Relaxed structures from a DFT study of SiH3(NiPr2) adsorbed on TiN(111), with a full layer of O in the places of the next N, and H on one O in three

They can include metastable forms and reference structures, such as a clean host or a free molecule. Learned potentials proposed many of the starting structures, and made any amorphous part.

A slab (C6H21N37O24SiTi48), relaxed in r2SCAN+rVV10 with the first 48 atoms held:
137
Lattice="10.3475 0 0 -5.1737 8.9612 0 0 0 31" pbc="T T F"
O 1.725 0 5
O 6.898 0 5
O -0.862 1.494 5
O 4.311 1.494 5
O 1.725 2.987 5
O 6.898 2.987 5
O -0.862 4.481 5
O 4.311 4.481 5
O -3.449 5.974 5
O 1.725 5.974 5
O -0.862 7.468 5
O 4.311 7.468 5
Ti 3.449 0 5.95
Ti 8.623 0 5.95
Ti 0.862 1.494 5.95
Ti 6.036 1.494 5.95
Ti -1.725 2.987 5.95
Ti 3.449 2.987 5.95
Ti 0.862 4.481 5.95
Ti 6.036 4.481 5.95
Ti -1.725 5.974 5.95
Ti 3.449 5.974 5.95
Ti -4.311 7.468 5.95
Ti 0.862 7.468 5.95
N 0 0 7.17
N 5.174 0 7.17
N 2.587 1.494 7.17
N 7.761 1.494 7.17
N 0 2.987 7.17
N 5.174 2.987 7.17
N -2.587 4.481 7.17
N 2.587 4.481 7.17
N 0 5.974 7.17
N 5.174 5.974 7.17
N -2.587 7.468 7.17
N 2.587 7.468 7.17
Ti 1.725 0 8.389
Ti 6.898 0 8.389
Ti -0.862 1.494 8.389
Ti 4.311 1.494 8.389
Ti 1.725 2.987 8.389
Ti 6.898 2.987 8.389
Ti -0.862 4.481 8.389
Ti 4.311 4.481 8.389
Ti -3.449 5.974 8.389
Ti 1.725 5.974 8.389
Ti -0.862 7.468 8.389
Ti 4.311 7.468 8.389
N 0.861 1.497 9.616
N 6.033 1.497 9.617
N -1.72 2.987 9.616
N 3.454 2.987 9.617
N 0.86 4.477 9.614
N 6.034 4.477 9.613
N -1.727 5.978 9.615
N 3.447 5.978 9.616
N -4.307 7.468 9.615
N 0.865 7.468 9.616
N -1.726 8.958 9.613
N 3.447 8.957 9.613
Ti 5.171 0 10.841
Ti 2.588 1.493 10.841
Ti 7.76 1.493 10.84
Ti 2.585 4.48 10.84
Ti 7.76 4.478 10.838
Ti -0.002 5.972 10.839
Ti 5.172 5.973 10.837
Ti 5.172 8.959 10.837
Ti 0.003 2.986 10.854
Ti 5.176 2.991 10.856
Ti -2.585 7.469 10.857
Ti 2.585 7.47 10.854
N -0.859 1.503 12.067
N 4.313 1.498 12.073
N 1.712 2.989 12.069
N 6.885 2.986 12.07
N -0.859 4.472 12.071
N 4.317 4.468 12.069
N -3.445 5.981 12.064
N 1.731 5.981 12.067
N -0.876 7.469 12.069
N 4.3 7.468 12.069
N -3.442 8.951 12.066
N 1.732 8.95 12.069
Ti 0.901 1.427 13.239
Ti 3.493 5.905 13.249
Ti 0.784 7.466 13.241
Ti 5.975 7.47 13.25
Ti 3.478 0.052 13.275
Ti 8.665 0.071 13.256
Ti 6.074 1.423 13.251
Ti 3.368 2.982 13.252
Ti 8.541 2.991 13.251
Ti 6.078 4.549 13.252
Ti 0.903 4.552 13.256
Ti -1.696 5.925 13.258
O 2.582 1.489 14.276
O 7.76 1.489 14.273
O 2.585 4.478 14.275
O 7.758 4.479 14.278
O -0.003 5.965 14.265
O 5.176 5.971 14.265
O -0.002 8.958 14.276
O 5.171 8.957 14.267
O -0.001 2.981 14.386
O 5.173 2.987 14.386
O -2.597 7.465 14.393
O 2.585 7.465 14.385
H 0.002 2.953 15.348
H 5.184 2.999 15.349
H 2.586 7.465 15.348
H -2.677 7.433 15.413
H 1.086 0.435 16.221
H -0.236 7.688 16.207
H -1.684 5.631 16.419
H 4.953 7.225 16.663
H 6.163 5.107 16.81
H 0.525 6.292 16.957
H 3.443 0.11 17.093
C -0.251 7.049 17.089
N -2.762 7.263 17.1
C 1.371 0.547 17.266
C -1.586 6.333 17.254
Si 6.027 6.479 17.347
H 1.62 1.595 17.448
C -2.593 8.651 17.621
H 0.509 0.299 17.892
H 0.005 7.646 17.966
H -0.752 4.814 18.529
C -1.598 5.506 18.541
H -2.505 4.905 18.635
H 5.66 6.38 18.79
C -2.338 8.734 19.126
H 2.884 0.822 19.427
H -1.509 6.127 19.433
H -1.404 8.263 19.424
H -3.152 8.264 19.682

A slab (C6H21N37O24SiTi48), relaxed in r2SCAN+rVV10 with the first 48 atoms held:
137
Lattice="10.3475 0 0 -5.1737 8.9612 0 0 0 31" pbc="T T F"
O 1.725 0 5
O 6.898 0 5
O -0.862 1.494 5
O 4.311 1.494 5
O 1.725 2.987 5
O 6.898 2.987 5
O -0.862 4.481 5
O 4.311 4.481 5
O -3.449 5.974 5
O 1.725 5.974 5
O -0.862 7.468 5
O 4.311 7.468 5
Ti 3.449 0 5.95
Ti 8.623 0 5.95
Ti 0.862 1.494 5.95
Ti 6.036 1.494 5.95
Ti -1.725 2.987 5.95
Ti 3.449 2.987 5.95
Ti 0.862 4.481 5.95
Ti 6.036 4.481 5.95
Ti -1.725 5.974 5.95
Ti 3.449 5.974 5.95
Ti -4.311 7.468 5.95
Ti 0.862 7.468 5.95
N 0 0 7.17
N 5.174 0 7.17
N 2.587 1.494 7.17
N 7.761 1.494 7.17
N 0 2.987 7.17
N 5.174 2.987 7.17
N -2.587 4.481 7.17
N 2.587 4.481 7.17
N 0 5.974 7.17
N 5.174 5.974 7.17
N -2.587 7.468 7.17
N 2.587 7.468 7.17
Ti 1.725 0 8.389
Ti 6.898 0 8.389
Ti -0.862 1.494 8.389
Ti 4.311 1.494 8.389
Ti 1.725 2.987 8.389
Ti 6.898 2.987 8.389
Ti -0.862 4.481 8.389
Ti 4.311 4.481 8.389
Ti -3.449 5.974 8.389
Ti 1.725 5.974 8.389
Ti -0.862 7.468 8.389
Ti 4.311 7.468 8.389
N 0.861 1.497 9.616
N 6.034 1.497 9.617
N -1.72 2.987 9.616
N 3.453 2.988 9.616
N 0.86 4.477 9.614
N 6.034 4.478 9.613
N -1.726 5.978 9.615
N 3.447 5.979 9.616
N -4.307 7.468 9.615
N 0.866 7.469 9.616
N -1.726 8.958 9.613
N 3.447 8.957 9.614
Ti 5.173 0 10.841
Ti 2.587 1.493 10.84
Ti 7.761 1.493 10.839
Ti -2.586 4.478 10.837
Ti 2.587 4.481 10.839
Ti 0 5.974 10.84
Ti 5.172 5.974 10.838
Ti 5.173 8.96 10.839
Ti 0.002 2.986 10.855
Ti 5.176 2.991 10.856
Ti -2.585 7.469 10.856
Ti 2.585 7.47 10.856
N -0.858 1.503 12.068
N 4.314 1.498 12.071
N 1.711 2.989 12.069
N 6.884 2.986 12.068
N -0.857 4.472 12.07
N 4.317 4.468 12.069
N -3.445 5.982 12.063
N 1.731 5.983 12.069
N -0.873 7.468 12.066
N 4.302 7.468 12.071
N 1.732 8.95 12.071
N -3.444 8.951 12.066
Ti 0.9 1.425 13.245
Ti 8.541 2.99 13.248
Ti 3.493 5.905 13.249
Ti 3.477 0.048 13.262
Ti 8.667 0.071 13.258
Ti 6.075 1.423 13.25
Ti 3.368 2.985 13.25
Ti 6.077 4.55 13.251
Ti 0.902 4.554 13.258
Ti -1.694 5.926 13.252
Ti 0.782 7.466 13.251
Ti 5.977 7.471 13.257
O 2.58 1.491 14.266
O 7.76 1.491 14.273
O 2.585 4.478 14.275
O 7.757 4.478 14.269
O -0.002 5.972 14.275
O 5.175 5.973 14.266
O -5.173 8.959 14.278
O -0.001 8.956 14.274
O -0.005 2.986 14.386
O 5.172 2.985 14.387
O -2.587 7.457 14.39
O 2.589 7.465 14.386
H -0.018 2.982 15.349
H 5.183 2.995 15.35
H 2.599 7.46 15.348
H -2.618 7.405 15.414
H 4.039 0.462 16.217
H -1.572 5.198 16.232
H 1.53 0.207 16.403
H 6.25 5.157 16.655
H 5.005 7.251 16.82
H 3.18 1.806 16.955
C 3.461 0.76 17.091
N -2.764 7.426 17.096
H -0.683 7.423 17.07
C -2.992 8.908 17.246
C -1.33 5.407 17.272
Si 6.134 6.455 17.35
H -0.296 5.105 17.452
C -1.471 6.888 17.61
H -1.97 4.79 17.91
H 4.098 0.694 17.975
C 1.449 0.345 18.528
H 1.267 1.422 18.517
H -4.697 8.816 18.615
H 5.877 6.176 18.793
C -1.262 7.081 19.112
H 2.027 0.113 19.422
H -0.32 6.613 19.409
H -1.216 8.128 19.402
H -2.066 6.603 19.678

A slab (C6H21N37O24SiTi48), relaxed in r2SCAN+rVV10 with the first 48 atoms held:
137
Lattice="10.3475 0 0 -5.1737 8.9612 0 0 0 31" pbc="T T F"
O 1.725 0 5
O 6.898 0 5
O -0.862 1.494 5
O 4.311 1.494 5
O 1.725 2.987 5
O 6.898 2.987 5
O -0.862 4.481 5
O 4.311 4.481 5
O -3.449 5.974 5
O 1.725 5.974 5
O -0.862 7.468 5
O 4.311 7.468 5
Ti 3.449 0 5.95
Ti 8.623 0 5.95
Ti 0.862 1.494 5.95
Ti 6.036 1.494 5.95
Ti -1.725 2.987 5.95
Ti 3.449 2.987 5.95
Ti 0.862 4.481 5.95
Ti 6.036 4.481 5.95
Ti -1.725 5.974 5.95
Ti 3.449 5.974 5.95
Ti -4.311 7.468 5.95
Ti 0.862 7.468 5.95
N 0 0 7.17
N 5.174 0 7.17
N 2.587 1.494 7.17
N 7.761 1.494 7.17
N 0 2.987 7.17
N 5.174 2.987 7.17
N -2.587 4.481 7.17
N 2.587 4.481 7.17
N 0 5.974 7.17
N 5.174 5.974 7.17
N -2.587 7.468 7.17
N 2.587 7.468 7.17
Ti 1.725 0 8.389
Ti 6.898 0 8.389
Ti -0.862 1.494 8.389
Ti 4.311 1.494 8.389
Ti 1.725 2.987 8.389
Ti 6.898 2.987 8.389
Ti -0.862 4.481 8.389
Ti 4.311 4.481 8.389
Ti -3.449 5.974 8.389
Ti 1.725 5.974 8.389
Ti -0.862 7.468 8.389
Ti 4.311 7.468 8.389
N 0.861 1.498 9.616
N 6.035 1.497 9.616
N -1.72 2.988 9.616
N 3.454 2.988 9.616
N 0.861 4.478 9.614
N 6.034 4.477 9.614
N -1.726 5.979 9.617
N 3.448 5.978 9.615
N -4.307 7.468 9.615
N 0.866 7.468 9.615
N -1.726 8.957 9.615
N 3.447 8.958 9.612
Ti 0 0 10.837
Ti 2.588 1.494 10.84
Ti 7.762 1.493 10.837
Ti -2.586 4.481 10.84
Ti 2.588 4.48 10.839
Ti -0.001 5.975 10.841
Ti 5.174 5.973 10.838
Ti -0.001 8.96 10.84
Ti 0.002 2.992 10.855
Ti 5.176 2.986 10.854
Ti -2.589 7.469 10.856
Ti 2.587 7.469 10.857
N -0.858 1.501 12.068
N 4.315 1.502 12.068
N 1.712 2.985 12.068
N 6.885 2.989 12.068
N -0.856 4.469 12.069
N 4.317 4.473 12.071
N -3.443 5.982 12.069
N 1.729 5.984 12.068
N -0.87 7.468 12.074
N 4.3 7.467 12.065
N 1.73 8.949 12.066
N -3.441 8.95 12.069
Ti 0.9 1.422 13.249
Ti 6.074 1.427 13.239
Ti 3.368 2.988 13.249
Ti 8.542 2.985 13.249
Ti 0.903 4.548 13.248
Ti 5.957 7.466 13.246
Ti 3.494 0.07 13.259
Ti 8.652 0.054 13.257
Ti 6.074 4.555 13.258
Ti -1.682 5.905 13.251
Ti 3.479 5.925 13.257
Ti 0.803 7.47 13.268
O 2.584 1.491 14.274
O 7.76 1.49 14.267
O 2.59 4.476 14.264
O 7.758 4.476 14.273
O -0.001 5.971 14.276
O 5.171 5.972 14.278
O -0.001 8.96 14.276
O 5.17 8.954 14.265
O -0.002 2.984 14.386
O 5.174 2.982 14.386
O -2.592 7.465 14.386
O 2.588 7.471 14.392
H -0.011 2.979 15.348
H 5.187 2.96 15.348
H -2.617 7.456 15.348
H 2.644 7.514 15.414
H 6.808 0.744 16.22
H 1.195 5.514 16.209
H 3.701 5.745 16.416
H 9.337 0.795 16.662
H 5.4 7.654 16.81
H 2.03 4.158 16.955
C 1.759 5.207 17.089
H 0.74 7.497 17.088
N 2.822 7.492 17.101
C 6.566 0.551 17.264
C 3.044 6.01 17.253
Si 4.278 8.455 17.349
H 5.533 0.857 17.442
C 1.533 8.036 17.618
H 7.209 1.175 17.892
H 1.115 5.28 17.968
H 3.948 4.53 18.527
C 3.769 5.608 18.539
H 4.741 6.096 18.631
H 4.547 8.724 18.791
C 1.331 7.855 19.123
H 3.187 5.841 19.431
H 1.277 6.81 19.42
H 0.395 8.333 19.423
H 2.142 8.329 19.681

A slab (C6H21N37O24SiTi48), relaxed in r2SCAN+rVV10 with the first 48 atoms held:
137
Lattice="10.3475 0 0 -5.1737 8.9612 0 0 0 31" pbc="T T F"
O 1.725 0 5
O 6.898 0 5
O -0.862 1.494 5
O 4.311 1.494 5
O 1.725 2.987 5
O 6.898 2.987 5
O -0.862 4.481 5
O 4.311 4.481 5
O -3.449 5.974 5
O 1.725 5.974 5
O -0.862 7.468 5
O 4.311 7.468 5
Ti 3.449 0 5.95
Ti 8.623 0 5.95
Ti 0.862 1.494 5.95
Ti 6.036 1.494 5.95
Ti -1.725 2.987 5.95
Ti 3.449 2.987 5.95
Ti 0.862 4.481 5.95
Ti 6.036 4.481 5.95
Ti -1.725 5.974 5.95
Ti 3.449 5.974 5.95
Ti -4.311 7.468 5.95
Ti 0.862 7.468 5.95
N 0 0 7.17
N 5.174 0 7.17
N 2.587 1.494 7.17
N 7.761 1.494 7.17
N 0 2.987 7.17
N 5.174 2.987 7.17
N -2.587 4.481 7.17
N 2.587 4.481 7.17
N 0 5.974 7.17
N 5.174 5.974 7.17
N -2.587 7.468 7.17
N 2.587 7.468 7.17
Ti 1.725 0 8.389
Ti 6.898 0 8.389
Ti -0.862 1.494 8.389
Ti 4.311 1.494 8.389
Ti 1.725 2.987 8.389
Ti 6.898 2.987 8.389
Ti -0.862 4.481 8.389
Ti 4.311 4.481 8.389
Ti -3.449 5.974 8.389
Ti 1.725 5.974 8.389
Ti -0.862 7.468 8.389
Ti 4.311 7.468 8.389
N 0.861 1.497 9.616
N 6.035 1.498 9.615
N -1.72 2.988 9.616
N 3.453 2.988 9.616
N 0.86 4.477 9.614
N 6.034 4.478 9.614
N -1.727 5.978 9.616
N 3.448 5.978 9.616
N -4.308 7.468 9.616
N 0.867 7.468 9.616
N -1.727 8.958 9.613
N 3.448 8.957 9.614
Ti 0 -0.001 10.84
Ti 5.173 0 10.836
Ti 2.586 1.493 10.838
Ti 7.761 1.493 10.838
Ti 2.586 4.48 10.839
Ti 7.759 4.48 10.838
Ti -0.001 5.973 10.838
Ti 5.173 5.974 10.84
Ti 0.002 2.988 10.856
Ti 5.175 2.989 10.856
Ti -2.586 7.47 10.857
Ti 2.589 7.469 10.857
N -0.857 1.501 12.069
N 4.316 1.502 12.065
N 1.711 2.987 12.07
N 6.886 2.989 12.069
N -0.856 4.47 12.07
N 4.318 4.471 12.071
N -3.445 5.982 12.07
N 1.731 5.981 12.068
N -0.876 7.467 12.067
N 4.299 7.468 12.072
N -3.444 8.95 12.069
N 1.732 8.951 12.067
Ti 6.077 1.427 13.245
Ti 3.372 2.987 13.247
Ti 8.543 2.987 13.25
Ti 0.786 7.467 13.241
Ti 3.489 0.068 13.251
Ti 8.666 0.069 13.26
Ti 0.904 1.424 13.251
Ti 0.905 4.551 13.259
Ti 6.077 4.55 13.262
Ti -1.685 5.905 13.253
Ti 3.489 5.905 13.257
Ti 5.957 7.468 13.253
O 2.588 1.489 14.274
O 7.758 1.491 14.268
O 2.585 4.475 14.274
O 7.76 4.477 14.271
O -0.002 5.971 14.266
O 5.172 5.971 14.273
O -5.174 8.96 14.275
O 0.002 8.957 14.269
O -0.002 2.984 14.386
O 5.173 2.982 14.382
O -2.585 7.466 14.383
O 2.581 7.466 14.383
H -0.012 2.982 15.349
H 5.142 2.969 15.346
H -2.598 7.492 15.348
H 2.549 7.481 15.347
H 6.844 0.466 16.43
H 4.676 0.228 16.498
H 0.292 7.172 16.454
H 2.201 0.232 16.594
H 3.474 2.377 16.569
H 1.681 6.404 17.227
H 3.007 8.597 17.24
C 7.239 0.171 17.405
C 4.185 0.519 17.43
C 4.071 2.044 17.423
H 5.065 2.503 17.392
C 0.764 6.971 17.419
H -2.286 7.745 17.405
C -2.376 8.836 17.439
H 7.476 1.08 17.962
H 0.094 6.333 17.998
C 1.071 8.261 18.177
H 3.576 2.412 18.327
H 2.257 0.12 18.356
N 5.017 0.024 18.536
H 1.543 7.981 19.126
Si 4.833 0.582 20.149
H 3.4 0.863 20.417
H 5.585 1.831 20.481
H 0.153 8.483 21.064

A slab (C6H21N37O24SiTi48), relaxed in rev-vdW-DF2 with the first 48 atoms held:
137
Lattice="10.362 0 0 -5.181 8.9737 0 0 0 31.0434" pbc="T T F"
O 1.727 0 5.007
O 6.908 0 5.007
O -0.863 1.496 5.007
O 4.317 1.496 5.007
O 1.727 2.991 5.007
O 6.908 2.991 5.007
O -0.863 4.487 5.007
O 4.317 4.487 5.007
O -3.454 5.982 5.007
O 1.727 5.982 5.007
O -0.863 7.479 5.007
O 4.317 7.479 5.007
Ti 3.454 0 5.958
Ti 8.635 0 5.958
Ti 0.863 1.496 5.958
Ti 6.045 1.496 5.958
Ti -1.727 2.991 5.958
Ti 3.454 2.991 5.958
Ti 0.863 4.487 5.958
Ti 6.045 4.487 5.958
Ti -1.727 5.982 5.958
Ti 3.454 5.982 5.958
Ti -4.317 7.479 5.958
Ti 0.863 7.479 5.958
N 0 0 7.18
N 5.181 0 7.18
N 2.591 1.496 7.18
N 7.772 1.496 7.18
N 0 2.991 7.18
N 5.181 2.991 7.18
N -2.591 4.487 7.18
N 2.591 4.487 7.18
N 0 5.982 7.18
N 5.181 5.982 7.18
N -2.591 7.479 7.18
N 2.591 7.479 7.18
Ti 1.727 0 8.401
Ti 6.908 0 8.401
Ti -0.863 1.496 8.401
Ti 4.317 1.496 8.401
Ti 1.727 2.991 8.401
Ti 6.908 2.991 8.401
Ti -0.863 4.487 8.401
Ti 4.317 4.487 8.401
Ti -3.454 5.982 8.401
Ti 1.727 5.982 8.401
Ti -0.863 7.479 8.401
Ti 4.317 7.479 8.401
N 0.863 1.5 9.629
N 6.042 1.5 9.63
N -1.722 2.992 9.63
N 3.459 2.992 9.63
N 0.861 4.484 9.627
N 6.043 4.484 9.627
N -1.729 5.986 9.629
N 3.452 5.987 9.629
N -4.313 7.479 9.628
N 0.867 7.479 9.629
N -1.729 8.971 9.626
N 3.452 8.97 9.627
Ti 5.179 0.001 10.855
Ti 10.361 -0.001 10.851
Ti 2.592 1.496 10.855
Ti 7.771 1.496 10.855
Ti 0.003 2.991 10.869
Ti 5.184 2.996 10.871
Ti -2.59 4.485 10.853
Ti 2.59 4.487 10.854
Ti -0.001 5.982 10.854
Ti 5.18 5.983 10.852
Ti -2.588 7.48 10.871
Ti 2.589 7.481 10.87
N -0.86 1.506 12.081
N 4.32 1.501 12.088
N 1.715 2.994 12.083
N 6.895 2.991 12.085
N -0.859 4.479 12.086
N 4.324 4.475 12.084
N -3.449 5.99 12.078
N 1.734 5.991 12.082
N -0.877 7.48 12.082
N 4.307 7.479 12.083
N -3.446 8.964 12.08
N 1.735 8.964 12.084
Ti 3.482 0.052 13.29
Ti 8.678 0.071 13.273
Ti 0.903 1.431 13.255
Ti 6.083 1.426 13.268
Ti 3.374 2.987 13.27
Ti 8.554 2.996 13.269
Ti 0.904 4.559 13.273
Ti 6.087 4.556 13.269
Ti -1.699 5.935 13.275
Ti 3.498 5.915 13.266
Ti 0.786 7.477 13.258
Ti 5.986 7.481 13.268
O 2.587 1.492 14.302
O 7.772 1.493 14.3
O 2.589 4.486 14.301
O 7.77 4.487 14.304
O -0.002 5.976 14.292
O 5.184 5.98 14.292
O -0.002 8.97 14.302
O 5.18 8.972 14.294
O -0.001 2.987 14.411
O 5.181 2.992 14.412
O -2.6 7.477 14.42
O 2.59 7.476 14.41
H 0.003 2.962 15.384
H 5.193 3.004 15.385
H 2.592 7.477 15.383
H -2.668 7.453 15.454
H 1.107 0.458 16.262
H -0.198 7.751 16.262
H -1.631 5.664 16.467
H 4.984 7.233 16.725
H 6.22 5.111 16.853
H 0.581 6.346 17.011
C -0.208 7.102 17.147
H 3.471 0.144 17.158
N -2.732 7.292 17.154
C 1.386 0.568 17.317
C -1.541 6.372 17.311
Si 6.068 6.484 17.407
H 1.631 1.625 17.504
C -2.58 8.686 17.682
H 0.512 0.316 17.94
H 0.048 7.701 18.033
H -0.69 4.836 18.571
C -1.542 5.534 18.598
H -2.454 4.927 18.698
H 5.708 6.371 18.858
C -2.332 8.771 19.194
H 2.901 0.855 19.495
H -1.442 6.152 19.501
H -1.394 8.294 19.499
H -3.156 8.303 19.753

A slab (C6H21N37O24SiTi48), relaxed in vdW-DF2 with the first 48 atoms held:
137
Lattice="10.6041 0 0 -5.3021 9.1834 0 0 0 31.7688" pbc="T T F"
O 1.768 0 5.124
O 7.069 0 5.124
O -0.883 1.531 5.124
O 4.418 1.531 5.124
O 1.768 3.061 5.124
O 7.069 3.061 5.124
O -0.883 4.592 5.124
O 4.418 4.592 5.124
O -3.535 6.122 5.124
O 1.768 6.122 5.124
O -0.883 7.653 5.124
O 4.418 7.653 5.124
Ti 3.534 0 6.098
Ti 8.837 0 6.098
Ti 0.883 1.531 6.098
Ti 6.186 1.531 6.098
Ti -1.768 3.061 6.098
Ti 3.534 3.061 6.098
Ti 0.883 4.592 6.098
Ti 6.186 4.592 6.098
Ti -1.768 6.122 6.098
Ti 3.534 6.122 6.098
Ti -4.418 7.653 6.098
Ti 0.883 7.653 6.098
N 0 0 7.348
N 5.302 0 7.348
N 2.651 1.531 7.348
N 7.953 1.531 7.348
N 0 3.061 7.348
N 5.302 3.061 7.348
N -2.651 4.592 7.348
N 2.651 4.592 7.348
N 0 6.122 7.348
N 5.302 6.122 7.348
N -2.651 7.653 7.348
N 2.651 7.653 7.348
Ti 1.768 0 8.597
Ti 7.069 0 8.597
Ti -0.883 1.531 8.597
Ti 4.418 1.531 8.597
Ti 1.768 3.061 8.597
Ti 7.069 3.061 8.597
Ti -0.883 4.592 8.597
Ti 4.418 4.592 8.597
Ti -3.535 6.122 8.597
Ti 1.768 6.122 8.597
Ti -0.883 7.653 8.597
Ti 4.418 7.653 8.597
N -1.769 9.18 9.85
N 0.883 1.535 9.852
N 6.183 1.535 9.853
N -1.762 3.062 9.853
N 3.54 3.062 9.853
N 0.881 4.588 9.851
N 6.184 4.588 9.85
N -1.769 6.127 9.852
N 3.532 6.127 9.853
N -4.413 7.654 9.851
N 0.887 7.654 9.853
N 3.532 9.179 9.85
Ti 5.3 0.001 11.101
Ti 2.653 1.53 11.1
Ti 7.952 1.53 11.1
Ti 0.004 3.061 11.129
Ti 5.306 3.067 11.13
Ti -2.65 4.59 11.097
Ti 2.65 4.591 11.1
Ti -0.002 6.12 11.098
Ti 5.301 6.122 11.096
Ti -2.648 7.656 11.131
Ti 2.65 7.656 11.129
Ti 5.301 9.181 11.096
N -0.881 1.539 12.363
N 4.421 1.536 12.369
N 1.757 3.063 12.366
N 7.058 3.061 12.367
N -0.879 4.584 12.367
N 4.424 4.581 12.366
N -3.53 6.128 12.36
N 1.773 6.129 12.364
N -0.895 7.654 12.364
N 4.408 7.654 12.364
N -3.528 9.175 12.362
N 1.774 9.175 12.366
Ti 3.573 0.068 13.601
Ti 8.888 0.083 13.588
Ti 6.231 1.449 13.582
Ti 0.93 1.455 13.568
Ti 3.442 3.058 13.582
Ti 8.743 3.068 13.581
Ti 0.931 4.676 13.588
Ti 6.235 4.673 13.582
Ti 3.586 6.044 13.579
Ti -1.729 6.06 13.583
Ti 0.795 7.653 13.57
Ti 6.11 7.657 13.577
O 2.648 1.527 14.611
O 7.954 1.528 14.608
O -2.652 4.593 14.612
O 2.65 4.591 14.61
O -0.002 6.116 14.602
O 5.305 6.12 14.6
O -0.002 9.18 14.611
O 5.302 9.181 14.603
O 0 3.058 14.726
O 5.303 3.062 14.726
O -2.659 7.651 14.73
O 2.652 7.651 14.725
H 0.002 3.037 15.696
H 5.314 3.074 15.697
H -2.711 7.628 15.732
H 2.656 7.649 15.695
H 1.211 0.436 16.697
H -0.247 7.919 16.684
H -1.659 5.816 16.938
H 5.182 7.343 17.177
H 6.422 5.249 17.274
H 0.564 6.537 17.414
C -0.227 7.277 17.563
N -2.786 7.433 17.64
H 3.533 0.089 17.658
C 1.451 0.539 17.754
C -1.558 6.524 17.767
H 1.696 1.587 17.95
Si 6.259 6.599 17.854
C -2.643 8.851 18.16
H 0.558 0.295 18.338
H 0.038 7.88 18.435
H -0.648 5.004 19.02
C -1.505 5.683 19.069
H -2.399 5.069 19.197
H 5.869 6.447 19.284
C -2.418 8.953 19.69
H 2.943 0.822 19.98
H -1.39 6.305 19.958
H -1.494 8.471 20.006
H -3.247 8.497 20.239
